Relaxed surfaces of Cu2SnIn3 (Fmm2)

Miller indices refer to the conventional cell with roughly a = 9.3 Å, b = 5.4 Å, c = 9.3 Å. A slab's termination, or an adsorbate's site, needn't be the most stable one. Unless it was free, the lattice is the bulk crystal's, which may come from another functional.

A (100) slab (4 Cu, 6 In and 2 Sn atoms), relaxed in r2SCAN with the first 6 atoms held:
12
Lattice="5.4449 0 0 2.7225 4.6972 0 0 0 22.0717" pbc="T T F"
In 5.445 1.48 5.859
Sn 2.722 3.051 5.914
In 5.445 4.673 7.332
Cu 1.361 2.345 8.232
Cu 4.084 2.345 8.232
In 5.445 0.003 9.028
In 2.722 1.498 10.5
Sn 5.445 3.171 10.496
In 0 0.001 12.635
Cu 1.366 2.344 12.704
Cu 4.079 2.344 12.704
In 2.722 0.002 13.537

A (100) slab (4 Cu, 6 In and 2 Sn atoms), relaxed in r2SCAN with the first 6 atoms held:
12
Lattice="5.4449 0 0 2.7225 4.6972 0 0 0 22.0717" pbc="T T F"
In 2.722 0.012 5.994
Cu 1.367 2.355 6.812
Cu 4.078 2.355 6.812
In 5.445 0.012 6.854
In 2.722 1.529 9.028
Sn 5.445 3.169 9.028
In 5.445 0.029 10.664
Cu 1.377 2.369 11.277
Cu 4.068 2.369 11.277
In 5.445 4.688 12.291
In 5.445 1.53 13.716
Sn 2.722 3.068 13.65

A (100) slab with H added as an adsorbate (12 Cu, 1 H, 18 In and 6 Sn atoms), relaxed in r2SCAN with the first 18 atoms held:
37
Lattice="0 9.3945 0 -8.1674 -4.6972 0 0 0 22.0717" pbc="T T F"
Sn -5.445 -1.646 5.914
In -5.445 1.48 5.859
In 0 1.48 5.859
Sn -2.722 3.051 5.914
In -2.722 6.178 5.859
Sn 0 7.749 5.914
In -2.722 -0.024 7.332
In -5.445 4.673 7.332
In 0 4.673 7.332
Cu -6.806 -2.352 8.232
Cu -6.806 2.345 8.232
Cu -4.084 2.345 8.232
Cu -1.361 2.345 8.232
Cu -4.084 7.042 8.232
Cu -1.361 7.042 8.232
In -5.445 0.003 9.028
In 0 0.003 9.028
In -2.722 4.7 9.028
In -5.56 -3.186 10.487
Sn -2.937 -1.469 10.453
In -2.607 1.512 10.487
Sn -5.231 3.228 10.453
Sn 0 3.327 10.498
In 0 6.338 10.717
In 0 9.207 12.352
Cu -4.353 -2.211 12.727
Cu -6.334 2.478 12.682
Cu -3.815 2.486 12.727
Cu -1.834 7.176 12.682
Cu -6.908 -2.445 12.77
Cu -1.26 2.252 12.77
In -5.822 -0.015 13.007
In -2.345 4.682 13.007
In -2.846 0.093 13.44
In -5.321 4.79 13.44
H 0 2.453 13.798
In 0 6.372 14.364

A (100) slab (12 Cu, 18 In and 6 Sn atoms), relaxed in r2SCAN with the first 18 atoms held:
36
Lattice="0 9.3945 0 -8.1674 -4.6972 0 0 0 22.0717" pbc="T T F"
Sn -5.445 -1.646 5.914
In -5.445 1.48 5.859
In 0 1.48 5.859
Sn -2.722 3.051 5.914
In -2.722 6.178 5.859
Sn 0 7.749 5.914
In -2.722 -0.024 7.332
In -5.445 4.673 7.332
In 0 4.673 7.332
Cu -6.806 -2.352 8.232
Cu -6.806 2.345 8.232
Cu -4.084 2.345 8.232
Cu -1.361 2.345 8.232
Cu -4.084 7.042 8.232
Cu -1.361 7.042 8.232
In -5.445 0.003 9.028
In 0 0.003 9.028
In -2.722 4.7 9.028
In -2.682 1.482 10.441
In -5.485 6.18 10.441
Sn -2.835 -1.515 10.472
Sn -5.332 3.182 10.472
Sn 0 3.272 10.534
In 0 6.324 10.804
Cu -6.889 -2.56 12.66
Cu -4.366 -2.13 12.694
Cu -1.279 2.137 12.66
Cu -3.801 2.567 12.694
Cu -6.344 2.491 12.794
Cu -1.824 7.188 12.794
In 0 9.223 12.991
In -6.057 -0.096 13.117
In -2.11 4.601 13.117
In -3.01 0.13 13.377
In -5.157 4.827 13.377
In 0 6.365 14.529

A (001) slab (4 Cu, 6 In and 2 Sn atoms), relaxed in r2SCAN with the first 6 atoms held:
12
Lattice="5.3658 0 0 2.6033 4.692 0 0 0 22.2089" pbc="T T F"
In 2.647 1.559 5.869
In 5.322 3.133 5.869
Sn 0 0 7.324
Cu 2.683 0 8.275
Cu 1.302 2.346 8.275
In 3.985 2.346 9.092
In 1.304 0.768 10.531
In 6.665 3.924 10.531
Sn 3.985 2.346 12.245
Cu 2.683 0 12.814
Cu 1.302 2.346 12.814
In 0 0 13.606

A (001) slab with H added as an adsorbate (12 Cu, 1 H, 18 In and 6 Sn atoms), relaxed in r2SCAN with the first 18 atoms held:
37
Lattice="7.9691 4.692 0 -0.1593 9.3841 0 0 0 22.2089" pbc="T T F"
In 2.647 1.559 5.869
In -0.044 3.133 5.869
In 5.322 3.133 5.869
In 5.251 6.251 5.869
In 2.559 7.825 5.869
In 7.854 10.943 5.869
Sn 0 0 7.324
Sn 2.603 4.692 7.324
Sn 5.207 9.384 7.324
Cu 1.302 2.346 8.275
Cu -0.08 4.692 8.275
Cu 5.286 4.692 8.275
Cu 3.905 7.038 8.275
Cu 2.524 9.384 8.275
Cu 6.508 11.73 8.275
In 3.985 2.346 9.092
In 1.222 7.038 9.092
In 6.588 7.038 9.092
In 1.333 3.909 10.536
In 3.904 5.423 10.536
In 3.906 8.653 10.536
In 6.477 10.167 10.536
In 1.349 0.794 10.585
In 6.62 3.898 10.585
Sn 6.639 6.951 12.215
Sn 1.171 7.125 12.215
Cu -0.08 4.692 12.741
Cu 3.905 7.038 12.741
Cu 1.389 2.345 12.864
Cu 5.244 4.615 12.864
Cu 2.565 9.461 12.864
Cu 6.421 11.731 12.864
In 2.522 4.83 13.465
In 5.288 9.246 13.465
In 0 0 13.628
Sn 3.985 2.346 13.802
H 3.985 2.346 15.54

A (001) slab with H added as an adsorbate (12 Cu, 1 H, 18 In and 6 Sn atoms), relaxed in r2SCAN with the first 18 atoms held:
37
Lattice="7.9691 4.692 0 -0.1593 9.3841 0 0 0 22.2089" pbc="T T F"
In 2.647 1.559 5.869
In -0.044 3.133 5.869
In 5.322 3.133 5.869
In 5.251 6.251 5.869
In 2.559 7.825 5.869
In 7.854 10.943 5.869
Sn 0 0 7.324
Sn 2.603 4.692 7.324
Sn 5.207 9.384 7.324
Cu 1.302 2.346 8.275
Cu -0.08 4.692 8.275
Cu 5.286 4.692 8.275
Cu 3.905 7.038 8.275
Cu 2.524 9.384 8.275
Cu 6.508 11.73 8.275
In 3.985 2.346 9.092
In 1.222 7.038 9.092
In 6.588 7.038 9.092
In 1.305 3.995 10.527
In 3.967 8.587 10.527
In 1.349 0.794 10.586
In 6.716 3.954 10.565
In 3.939 5.422 10.571
In 6.493 10.198 10.571
Sn 3.948 2.325 12.191
Sn 6.64 6.998 12.278
Sn 1.212 7.103 12.278
Cu 1.307 2.477 12.79
Cu 3.953 7.005 12.819
Cu 2.64 9.325 12.79
Cu 7.884 9.442 12.819
Cu 5.333 4.658 12.888
Cu 6.501 11.787 12.888
In 2.628 4.724 13.581
In 5.246 9.39 13.581
In 0.276 0.162 13.862
H 6.305 3.712 13.911

A (001) slab (12 Cu, 18 In and 6 Sn atoms), relaxed in r2SCAN with the first 18 atoms held:
36
Lattice="7.9691 4.692 0 -0.1593 9.3841 0 0 0 22.2089" pbc="T T F"
In 2.647 1.559 5.869
In -0.044 3.133 5.869
In 5.322 3.133 5.869
In 5.251 6.251 5.869
In 2.559 7.825 5.869
In 7.854 10.943 5.869
Sn 0 0 7.324
Sn 2.603 4.692 7.324
Sn 5.207 9.384 7.324
Cu 1.302 2.346 8.275
Cu -0.08 4.692 8.275
Cu 5.286 4.692 8.275
Cu 3.905 7.038 8.275
Cu 2.524 9.384 8.275
Cu 6.508 11.73 8.275
In 3.985 2.346 9.092
In 1.222 7.038 9.092
In 6.588 7.038 9.092
In 1.327 3.926 10.548
In 3.892 5.437 10.548
In 3.917 8.639 10.548
In 6.483 10.15 10.548
In 1.374 0.809 10.589
In 6.595 3.883 10.589
Sn 6.629 6.968 12.225
Sn 1.181 7.108 12.225
Cu -0.08 4.692 12.764
Cu 3.905 7.038 12.764
Cu 1.407 2.346 12.864
Cu 5.235 4.6 12.864
Cu 2.575 9.476 12.864
Cu 6.403 11.73 12.864
In 2.531 4.816 13.521
In 5.279 9.261 13.521
In 0 0 13.596
Sn 3.985 2.346 13.877

A (001) slab (12 Cu, 18 In and 6 Sn atoms), relaxed in r2SCAN with the first 18 atoms held:
36
Lattice="7.9691 4.692 0 -0.1593 9.3841 0 0 0 22.2089" pbc="T T F"
In 2.647 1.559 5.869
In -0.044 3.133 5.869
In 5.322 3.133 5.869
In 5.251 6.251 5.869
In 2.559 7.825 5.869
In 7.854 10.943 5.869
Sn 0 0 7.324
Sn 2.603 4.692 7.324
Sn 5.207 9.384 7.324
Cu 1.302 2.346 8.275
Cu -0.08 4.692 8.275
Cu 5.286 4.692 8.275
Cu 3.905 7.038 8.275
Cu 2.524 9.384 8.275
Cu 6.508 11.73 8.275
In 3.985 2.346 9.092
In 1.222 7.038 9.092
In 6.588 7.038 9.092
In 1.3 0.765 10.56
In 1.305 3.93 10.56
In 6.674 3.93 10.559
In 3.899 5.454 10.56
In 3.911 8.619 10.56
In 6.501 10.147 10.56
Sn 3.985 2.346 12.254
Sn 1.22 7.037 12.252
Sn 6.586 7.037 12.252
Cu 1.302 2.348 12.824
Cu 5.288 4.692 12.824
Cu 3.901 7.035 12.824
Cu 2.525 9.383 12.824
Cu 7.884 9.382 12.824
Cu 6.509 11.731 12.824
In 0.001 0.001 13.607
In 2.601 4.692 13.608
In 5.205 9.382 13.608
